Relaxed crystal structures

Fe2AlSb (P4/mmm), relaxed in r2SCAN+rVV10:
{"group": "P4/mmm", "cell": {"a": 4.151, "c": 3.219}, "sites": [["Fe", "2e", 0, 0.5, 0.5], ["Al", "1a", 0, 0, 0], ["Sb", "1c", 0.5, 0.5, 0]]}

Fe2AlSb (P21), relaxed in r2SCAN+rVV10:
{"group": "P2_1", "cell": {"a": 4.72, "b": 5.008, "c": 4.978, "beta": 86.78}, "sites": [["Fe", "2a", 0.1672, 0.137, 0.858], ["Fe", "2a", 0.3768, 0.8143, 0.3895], ["Al", "2a", 0.8566, 0.8287, 0.5982], ["Sb", "2a", 0.6739, 0.144, 0.1046]]}

Fe2AlSb (P4mm), relaxed in r2SCAN+rVV10:
{"group": "P4mm", "cell": {"a": 3.1, "c": 13.214}, "sites": [["Sb", "1a", 0, 0, 0], ["Fe", "1b", 0.5, 0.5, 0.1287], ["Al", "1a", 0, 0, 0.2237], ["Fe", "1b", 0.5, 0.5, 0.3191], ["Al", "1a", 0, 0, 0.426], ["Fe", "1b", 0.5, 0.5, 0.5335], ["Fe", "1a", 0, 0, 0.6229], ["Sb", "1b", 0.5, 0.5, 0.7486]]}

Fe2AlSb (P3m1), relaxed in r2SCAN+rVV10:
{"group": "P3m1", "cell": {"a": 4.11, "c": 9.512}, "sites": [["Sb", "1a", 0, 0, 0], ["Fe", "1b", "1/3", "2/3", 0.1242], ["Al", "1c", "2/3", "1/3", 0.2243], ["Fe", "1a", 0, 0, 0.281], ["Al", "1b", "1/3", "2/3", 0.3904], ["Fe", "1c", "2/3", "1/3", 0.497], ["Fe", "1a", 0, 0, 0.5424], ["Sb", "1b", "1/3", "2/3", 0.6791]]}

Fe2AlSb (P-3m1), relaxed in r2SCAN+rVV10:
{"group": "P-3m1", "cell": {"a": 4.128, "c": 55.007}, "sites": [["Fe", "2d", "1/3", "2/3", 0.0099], ["Fe", "2c", 0, 0, 0.0214], ["Al", "2d", "2/3", "1/3", 0.0356], ["Fe", "2d", "1/3", "2/3", 0.0546], ["Al", "2c", 0, 0, 0.0685], ["Fe", "2d", "2/3", "1/3", 0.0821], ["Fe", "2d", "1/3", "2/3", 0.0995], ["Fe", "2c", 0, 0, 0.1142], ["Al", "2d", "2/3", "1/3", 0.1277], ["Fe", "2d", "1/3", "2/3", 0.1452], ["Al", "2c", 0, 0, 0.1605], ["Fe", "2d", "2/3", "1/3", 0.1736], ["Fe", "2d", "1/3", "2/3", 0.1907], ["Fe", "2c", 0, 0, 0.2042], ["Al", "2d", "2/3", "1/3", 0.2186], ["Fe", "2d", "1/3", "2/3", 0.2385], ["Al", "2c", 0, 0, 0.2488], ["Fe", "2d", "2/3", "1/3", 0.2648], ["Sb", "2d", "1/3", "2/3", 0.2864], ["Sb", "2c", 0, 0, 0.3368], ["Sb", "2d", "2/3", "1/3", 0.3659], ["Sb", "2d", "1/3", "2/3", 0.4111], ["Sb", "2c", 0, 0, 0.44], ["Sb", "2d", "2/3", "1/3", 0.4855]]}

Fe2Al (P-3m1), relaxed in r2SCAN+rVV10:
{"group": "P-3m1", "cell": {"a": 4.096, "c": 5.032}, "sites": [["Fe", "1a", 0, 0, 0], ["Fe", "1b", 0, 0, 0.5], ["Fe", "2d", "1/3", "2/3", 0.1728], ["Al", "2d", "1/3", "2/3", 0.6773]]}

Fe2AlSb (P-3m1), relaxed in r2SCAN+rVV10:
{"group": "P-3m1", "cell": {"a": 4.105, "c": 83.231}, "sites": [["Fe", "2d", "1/3", "2/3", 0.0037], ["Al", "2c", 0, 0, 0.0153], ["Fe", "2d", "2/3", "1/3", 0.0268], ["Fe", "2d", "1/3", "2/3", 0.0343], ["Al", "2c", 0, 0, 0.0458], ["Fe", "2d", "2/3", "1/3", 0.0574], ["Fe", "2d", "1/3", "2/3", 0.0649], ["Al", "2c", 0, 0, 0.0764], ["Fe", "2d", "2/3", "1/3", 0.0879], ["Fe", "2d", "1/3", "2/3", 0.0954], ["Al", "2c", 0, 0, 0.107], ["Fe", "2d", "2/3", "1/3", 0.1185], ["Fe", "2d", "1/3", "2/3", 0.126], ["Al", "2c", 0, 0, 0.1376], ["Fe", "2d", "2/3", "1/3", 0.1491], ["Fe", "2d", "1/3", "2/3", 0.1566], ["Al", "2c", 0, 0, 0.1682], ["Fe", "2d", "2/3", "1/3", 0.1796], ["Fe", "2d", "1/3", "2/3", 0.1871], ["Al", "2c", 0, 0, 0.1988], ["Fe", "2d", "2/3", "1/3", 0.2099], ["Fe", "2d", "1/3", "2/3", 0.2179], ["Al", "2c", 0, 0, 0.2294], ["Fe", "2d", "2/3", "1/3", 0.2408], ["Fe", "2d", "1/3", "2/3", 0.248], ["Al", "2c", 0, 0, 0.2603], ["Fe", "2d", "2/3", "1/3", 0.2697], ["Sb", "2d", "1/3", "2/3", 0.283], ["Sb", "2c", 0, 0, 0.3159], ["Sb", "2d", "2/3", "1/3", 0.3354], ["Sb", "2d", "1/3", "2/3", 0.3657], ["Sb", "2c", 0, 0, 0.385], ["Sb", "2d", "2/3", "1/3", 0.4157], ["Sb", "2d", "1/3", "2/3", 0.4351], ["Sb", "2c", 0, 0, 0.4655], ["Sb", "2d", "2/3", "1/3", 0.4849]]}

Fe2AlSb (P-6m2), relaxed in r2SCAN+rVV10:
{"group": "P-6m2", "cell": {"a": 5.122, "c": 8.71}, "sites": [["Fe", "6n", 0.496, 0.504, 0.2447], ["Al", "2g", 0, 0, 0.2346], ["Al", "1c", "1/3", "2/3", 0], ["Sb", "1e", "2/3", "1/3", 0], ["Sb", "1d", "1/3", "2/3", 0.5], ["Sb", "1f", "2/3", "1/3", 0.5]]}

Fe2AlSb (R-3m), relaxed in r2SCAN+rVV10:
{"group": "R-3m", "cell": {"a": 4.105, "c": 110.902}, "sites": [["Fe", "6c", 0, 0, 0.0354], ["Fe", "6c", 0, 0, 0.0582], ["Fe", "6c", 0, 0, 0.0815], ["Fe", "6c", 0, 0, 0.3308], ["Fe", "6c", 0, 0, 0.3526], ["Fe", "6c", 0, 0, 0.3745], ["Fe", "6c", 0, 0, 0.3974], ["Fe", "6c", 0, 0, 0.4195], ["Al", "6c", 0, 0, 0.0119], ["Al", "6c", 0, 0, 0.2606], ["Al", "6c", 0, 0, 0.2839], ["Al", "6c", 0, 0, 0.3073], ["Sb", "6c", 0, 0, 0.1217], ["Sb", "6c", 0, 0, 0.1739], ["Sb", "6c", 0, 0, 0.2357], ["Sb", "6c", 0, 0, 0.4696]]}
